Computed properties of Mn5W4 (P-3m1)

This crystal was modelled from V5W4 (P-3m1; itself a constructed crystal) by replacing V by Cr, then replacing Cr by Mn.

Method
VASP relaxed the cell in PBEsol, with PBE PAW potentials (Mn_pv, W_sv), a 500 eV cutoff, Gaussian smearing of 0.1 eV. That geometry also served for r2SCAN (VASP). A copy was also relaxed with the machine-learned potential PET-OMat-S.

Computing times, on virtual CPUs of a shared Intel Xeon server
Method | k-points | One run
PBEsol (VASP) | 8×8×4 | 6 min on 2 CPUs
r2SCAN (VASP) | 8×8×4 | 4.2 min on 6 CPUs
MS-PBEl (VASP) | 8×8×4 | 8.7 min on 6 CPUs
PET-OMat-S | n/a | under 1 s on 1 CPU
One run is the wall time to compute the 9-atom cell from scratch, at fixed geometry with those k-points, plus any analysis of its bands, orbitals and charges, which differs between methods.

The formation energy's elemental references include antiferromagnetic fcc Mn. The density of states is a broadened average over interpolated bands, and can be 20% or more from the value at the Fermi level itself. Bulk Mn5W4 was computed with parallel spins. At its relaxed geometry under PBEsol, one antiparallel start ends within 15 meV per magnetic atom, so the true order is left open.

Properties
Property | PBEsol | PET-OMat-S | r2SCAN
Formation energy (eV/atom) | 0.109 | 0.086 | n/a
Spin moment per atom (μB) | 0.17 | n/a | 0.81
Volume per atom (Å³) | 12.95 | 13.42 | n/a
Bulk modulus (GPa) | n/a | 210 | n/a
Density of states at E_F (states/eV per atom) | 1.11 | n/a | 0.87

It has no band gap in PBEsol, and the states at the Fermi level are mainly Mn d and W d.

Stability
At 0 K, PET-OMat-S finds no imaginary vibration in a supercell of 36 atoms. In PBEsol it is unstable against its elements.

Structure
{"space_group": "P-3m1 (No. 164)", "abc_angstrom": [4.177, 4.177, 7.716], "angles": [90, 90, 120], "sites": [["Mn", "1a", 0, 0, 0], ["Mn", "2d", 0.3333, 0.6667, 0.2169], ["Mn", "2d", 0.6667, 0.3333, 0.4313], ["W", "2c", 0, 0, 0.336], ["W", "2d", 0.6667, 0.3333, 0.1132]]}